Crystal record: LiCu2AsS4 (I-42m)

LiCu2AsS4 was modelled from Cu3BiS4 (I-42m; itself a constructed crystal) by replacing 33.3% of the Cu by Li in an ordered pattern, then replacing Bi by As.

How was it computed?
r2SCAN: meta-GGA DFT (our DFT code), gave the structure
HSE06: hybrid DFT (our DFT code), relaxed for itself
PBEsol: plane-wave DFT (our DFT code), relaxed for itself
SevenNet-0: machine-learned potential, relaxed for itself

Computing times, on virtual CPUs of a shared AMD EPYC server
Method | k-points | One run
r2SCAN (our DFT code) | 9×9×9 | 2.3 min on 1 CPU
PBEsol (our DFT code) | 9×9×9 | 83 s on 1 CPU
r2SCAN-L (VASP) | 9×9×9 | not given
r2SCAN+SOC (our DFT code) | 9×9×9 | 2.1 min on 2 CPUs
HSE06 (our DFT code) | 9×9×9 | 2.1 min on 12 CPUs
SevenNet-0 | n/a | under 1 s on 1 CPU
One run is the wall time to compute the 8-atom cell from scratch, at fixed geometry with those k-points, plus any analysis of its bands, orbitals and charges, which differs between methods.

The formation energy's elemental references include the S8 molecule.

What does the calculation predict?
Property | r2SCAN | HSE06 | PBEsol | SevenNet-0
Band gap (eV) | 0.83 | 1.95 | 0.55 | n/a
Formation energy (eV/atom) | −0.533 | −0.524 | −0.449 | −0.414
Volume per atom (Å³) | 18.81 | 19.10 | 18.43 | 19.28
Bulk modulus (GPa) | n/a | 57 | 64 | 48
Harmonic-mean electron mass (m_e) | n/a | 0.917 | n/a | n/a
Harmonic-mean hole mass (m_e) | 0.48 | 0.55 | 0.37 | n/a
Shear modulus (GPa) | n/a | 26 | 25 | 13

In r2SCAN the valence edge is mainly S p and Cu d; the conduction edge is mainly S p and As s.

What is known of its stability?
At 0 K, r2SCAN finds no imaginary vibration at the zone centre.

Where are the atoms?
The crystal is tetragonal (I-42m). Its primitive cell in fractional coordinates:
a, b, c = 6.366, 6.366, 6.366 Å; α, β, γ = 129.33°, 129.33°, 74.49°
S 0.1026 0.6378 0
S 0.3622 0.3622 0.4648
S 0.6378 0.1026 0
S 0.8974 0.8974 0.5352
Li 0.5 0.5 0
Cu 0.25 0.75 0.5
Cu 0.75 0.25 0.5
As 0 0 0

Li has 4 S at 2.45 Å; Cu has 4 S at 2.28 Å; As has 4 S at 2.22 Å.